Relaxed structures: P21/m Ta2Se3(10-1) on Pmc21 AlGaN2(010) [wurtzite (10-10)]

3 cells of Ta2Se3(10-1) on 6 of AlGaN2(010), with [101] along [100]; the film is strained by −0.7% and −4.9% in the plane and +2.7% along its normal. The learned potential PET-MAD placed the film on the substrate, for up to three pairs of terminations. DFT then relaxed up to 6 Å on each side of the interface, with the rest of the substrate held and the rest of the film rigid, and the same atoms of each slab alone.

The strained slab of P21/m Ta2Se3(10-1) alone (36 Se and 24 Ta atoms), relaxed in r2SCAN+rVV10:
60
Lattice="9.4244 0 0 0 10.1755 0 0 0 23.04" pbc="T T F"
Se 4.849 0.393 6.593
Se 1.823 2.09 6.609
Se 4.85 3.786 6.597
Se 1.823 5.482 6.608
Se 4.849 7.179 6.593
Se 1.823 8.874 6.606
Se 7.673 2.09 6.988
Se 7.673 5.483 6.988
Se 7.673 8.874 6.988
Ta 0.052 0.394 7.549
Ta 0.052 3.786 7.549
Ta 0.052 7.178 7.549
Ta 3.011 0.392 8.341
Ta 3.01 3.786 8.342
Ta 3.011 7.18 8.341
Ta 5.404 2.085 8.464
Ta 5.404 5.487 8.464
Ta 5.404 8.873 8.465
Ta 8.383 2.091 9.546
Ta 8.383 5.483 9.546
Ta 8.383 8.874 9.546
Se 0.798 0.395 9.983
Se 0.798 3.787 9.983
Se 0.798 7.179 9.983
Se 3.537 2.089 10.165
Se 3.537 5.483 10.165
Se 3.537 8.874 10.168
Se 6.503 0.395 10.306
Se 6.504 3.787 10.305
Se 6.504 7.179 10.306
Se 8.537 2.093 12.68
Se 8.537 5.485 12.68
Se 8.537 8.877 12.68
Se 2.036 0.397 12.824
Se 2.036 3.789 12.824
Se 2.036 7.181 12.824
Se 4.78 2.093 13.027
Se 4.78 5.485 13.027
Se 4.78 8.877 13.027
Ta 6.651 0.395 13.406
Ta 6.651 3.787 13.406
Ta 6.651 7.179 13.406
Ta 0.175 0.395 14.533
Ta 0.175 3.787 14.533
Ta 0.175 7.179 14.533
Ta 2.566 2.092 14.632
Ta 2.566 5.484 14.632
Ta 2.566 8.876 14.632
Ta 5.553 2.098 15.428
Ta 5.553 5.489 15.428
Ta 5.553 8.881 15.428
Se 7.345 0.4 15.992
Se 7.345 3.791 15.992
Se 7.345 7.183 15.992
Se 3.784 0.398 16.341
Se 3.784 3.79 16.341
Se 3.784 7.182 16.341
Se 0.736 2.095 16.388
Se 0.736 5.487 16.388
Se 0.736 8.878 16.388
